Relaxed structures: I-4 Cu2ZnGeTe4(001) on C2/m Ga2O3(100)

2 cells of Cu2ZnGeTe4(001) on 4 of Ga2O3(100), with [110] along [021]; the film is strained by +1.4% and −3.1% in the plane and +1.1% along its normal. The learned potential PET-MAD placed the film on the substrate, for up to three pairs of terminations. DFT then relaxed up to 6 Å on each side of the interface, with the rest of the substrate held and the rest of the film rigid, and the same atoms of each slab alone.

The strained slab of I-4 Cu2ZnGeTe4(001) alone (16 Cu, 8 Ge, 32 Te and 8 Zn atoms), relaxed in r2SCAN+rVV10:
64
Lattice="6.0793 5.807 0 -6.0793 5.807 0 0 0 35.84" pbc="T T F"
Ge -4.968 6.605 7.072
Te 1.343 4.573 7.321
Te -4.241 4.176 7.412
Te -1.219 7.035 7.409
Te 4.685 7.108 7.559
Cu -3.387 8.291 7.788
Zn -0.133 3.156 8.91
Cu 3.022 5.553 8.907
Cu -3.079 5.988 8.928
Zn 0.044 8.706 8.882
Te 1.665 7.197 10.441
Te 1.494 1.573 10.497
Te -1.553 4.639 10.506
Te -1.392 10.268 10.472
Ge -2.946 2.97 11.988
Cu -5.985 5.874 11.988
Cu 0.094 5.874 11.988
Ge -2.946 8.777 11.988
Te -1.369 1.517 13.511
Te -4.514 4.429 13.51
Te 1.565 4.429 13.51
Te -1.369 7.324 13.511
Cu 0.093 2.978 14.993
Zn -2.947 5.881 15.017
Zn 3.132 5.881 15.017
Cu 0.093 8.785 14.993
Te 1.599 1.594 16.499
Te -1.421 4.354 16.498
Te 1.599 7.401 16.499
Te -1.421 10.16 16.498
Cu -2.946 2.97 18.02
Ge -5.986 5.873 18.02
Ge 0.094 5.873 18.02
Cu -2.945 8.777 18.02
Te -1.474 1.525 19.543
Te -4.408 4.42 19.544
Te 1.671 4.42 19.544
Te -1.474 7.332 19.543
Zn 0.093 2.978 21.049
Cu -2.946 5.882 21.025
Cu 3.133 5.882 21.025
Zn 0.093 8.785 21.049
Te -1.44 4.497 22.531
Te 4.639 4.497 22.531
Te -4.461 7.257 22.531
Te 1.618 7.257 22.531
Ge -2.946 2.97 24.053
Cu -5.985 5.874 24.052
Cu 0.094 5.874 24.052
Ge -2.946 8.777 24.053
Te -1.299 1.599 25.518
Te -4.52 4.393 25.546
Te 1.606 4.483 25.625
Te -1.414 7.318 25.633
Zn 3.324 5.815 27.12
Zn -3.078 5.946 27.133
Cu 0.074 8.793 27.078
Cu 0.057 3.088 27.183
Cu -2.337 2.384 27.829
Te 1.022 1.108 28.631
Te 1.494 7.251 28.614
Te -0.864 10.595 28.623
Te -1.579 4.558 28.876
Ge 1.11 4.575 28.953
